Relaxed surfaces of Sc2B3C (Cmcm)

Miller indices refer to the conventional cell with roughly a = 3.4 Å, b = 23.0 Å, c = 3.2 Å. A slab's termination, or an adsorbate's site, needn't be the most stable one. Unless it was free, the lattice is the bulk crystal's, which may come from another functional.

A (010) slab (6 B, 2 C and 4 Sc atoms), relaxed in r2SCAN:
12
Lattice="3.1653 0 0 0 3.4663 0 0 0 24.1807" pbc="T T F"
C 2.374 0 7.41
Sc 0.791 1.733 7.659
B 2.374 0 8.92
B 0.791 0 9.848
Sc 2.374 1.733 10.718
B 0.791 0 11.633
B 2.374 0 12.548
Sc 0.791 1.733 13.462
B 2.374 0 14.333
B 0.791 0 15.261
Sc 2.374 1.733 16.521
C 0.791 0 16.771

A (010) slab with H added as an adsorbate (24 B, 8 C, 1 H and 16 Sc atoms), relaxed in r2SCAN with the first 28 atoms held:
49
Lattice="0 6.9325 0 -6.3306 -3.4663 0 0 0 24.1807" pbc="T T F"
C -3.957 0 6.16
C -0.791 0 6.16
C -3.957 3.466 6.16
C -0.791 3.466 6.16
Sc -5.539 -1.733 6.409
Sc -5.539 1.733 6.409
Sc -2.374 1.733 6.409
Sc -2.374 5.199 6.409
B -3.957 0 7.67
B -0.791 0 7.67
B -3.957 3.466 7.67
B -0.791 3.466 7.67
B -5.539 0 8.598
B -2.374 0 8.598
B -5.539 3.466 8.598
B -2.374 3.466 8.598
Sc -3.957 -1.733 9.468
Sc -3.957 1.733 9.468
Sc -0.791 1.733 9.468
Sc -0.791 5.199 9.468
B -5.539 0 10.383
B -2.374 0 10.383
B -5.539 3.466 10.383
B -2.374 3.466 10.383
B -3.957 0 11.298
B -0.791 0 11.298
B -3.957 3.466 11.298
B -0.791 3.466 11.298
Sc -5.54 -1.737 12.208
Sc -5.54 1.737 12.208
Sc -2.376 1.737 12.205
Sc -2.376 5.196 12.205
B -3.96 0 13.066
B -0.776 0 13.113
B -3.964 3.466 13.108
B -0.795 3.466 13.071
B -5.547 0 13.995
B -2.389 0 13.999
B -5.518 3.466 14.038
B -2.363 3.467 14.01
Sc -3.949 -1.689 15.195
Sc -3.948 1.689 15.196
Sc -0.821 1.751 15.243
Sc -0.821 5.182 15.243
C -5.546 -0.001 15.503
C -2.443 0.002 15.511
C -2.371 3.468 15.526
C -5.638 3.465 15.582
H -4.866 3.469 16.376

A (010) slab with H added as an adsorbate (24 B, 8 C, 1 H and 16 Sc atoms), relaxed in r2SCAN with the first 28 atoms held:
49
Lattice="0 6.9325 0 -6.3306 -3.4663 0 0 0 24.1807" pbc="T T F"
C -3.957 0 6.16
C -0.791 0 6.16
C -3.957 3.466 6.16
C -0.791 3.466 6.16
Sc -5.539 -1.733 6.409
Sc -5.539 1.733 6.409
Sc -2.374 1.733 6.409
Sc -2.374 5.199 6.409
B -3.957 0 7.67
B -0.791 0 7.67
B -3.957 3.466 7.67
B -0.791 3.466 7.67
B -5.539 0 8.598
B -2.374 0 8.598
B -5.539 3.466 8.598
B -2.374 3.466 8.598
Sc -3.957 -1.733 9.468
Sc -3.957 1.733 9.468
Sc -0.791 1.733 9.468
Sc -0.791 5.199 9.468
B -5.539 0 10.383
B -2.374 0 10.383
B -5.539 3.466 10.383
B -2.374 3.466 10.383
B -3.957 0 11.298
B -0.791 0 11.298
B -3.957 3.466 11.298
B -0.791 3.466 11.298
Sc -5.539 -1.736 12.206
Sc -5.539 1.74 12.219
Sc -2.376 1.728 12.202
Sc -2.372 5.195 12.202
B -3.953 -0.004 13.074
B -0.779 0.006 13.098
B -3.969 3.472 13.098
B -0.795 3.462 13.074
B -5.539 -0.016 13.997
B -2.377 -0.01 14.003
B -5.539 3.492 14.044
B -2.371 3.457 14.003
Sc -3.931 -1.713 15.194
Sc -3.949 1.68 15.227
Sc -0.817 1.753 15.194
Sc -0.799 5.147 15.227
C -5.539 -0.067 15.507
C -2.367 -0.055 15.515
C -2.381 3.411 15.515
C -5.539 3.353 15.582
H -5.539 -2.986 16.51

A (010) slab with CO added as an adsorbate (24 B, 9 C, 1 O and 16 Sc atoms), relaxed in r2SCAN with the first 28 atoms held:
50
Lattice="0 6.9325 0 -6.3306 -3.4663 0 0 0 24.1807" pbc="T T F"
C -3.957 0 6.16
C -0.791 0 6.16
C -3.957 3.466 6.16
C -0.791 3.466 6.16
Sc -5.539 -1.733 6.409
Sc -5.539 1.733 6.409
Sc -2.374 1.733 6.409
Sc -2.374 5.199 6.409
B -3.957 0 7.67
B -0.791 0 7.67
B -3.957 3.466 7.67
B -0.791 3.466 7.67
B -5.539 0 8.598
B -2.374 0 8.598
B -5.539 3.466 8.598
B -2.374 3.466 8.598
Sc -3.957 -1.733 9.468
Sc -3.957 1.733 9.468
Sc -0.791 1.733 9.468
Sc -0.791 5.199 9.468
B -5.539 0 10.383
B -2.374 0 10.383
B -5.539 3.466 10.383
B -2.374 3.466 10.383
B -3.957 0 11.298
B -0.791 0 11.298
B -3.957 3.466 11.298
B -0.791 3.466 11.298
Sc -5.539 -1.74 12.21
Sc -5.539 1.74 12.211
Sc -2.374 1.733 12.197
Sc -2.374 5.199 12.197
B -3.951 0 13.065
B -0.773 0 13.111
B -3.976 3.466 13.111
B -0.797 3.466 13.066
B -5.539 0 13.983
B -2.383 0 13.991
B -5.54 3.466 14.008
B -2.365 3.466 13.991
Sc -3.917 -1.656 15.206
Sc -3.917 1.657 15.206
Sc -0.83 1.81 15.203
Sc -0.83 5.123 15.203
C -5.538 0 15.495
C -2.376 0 15.508
C -2.371 3.466 15.508
C -5.532 3.466 15.578
C -5.594 3.467 16.866
O -5.64 3.467 18.044
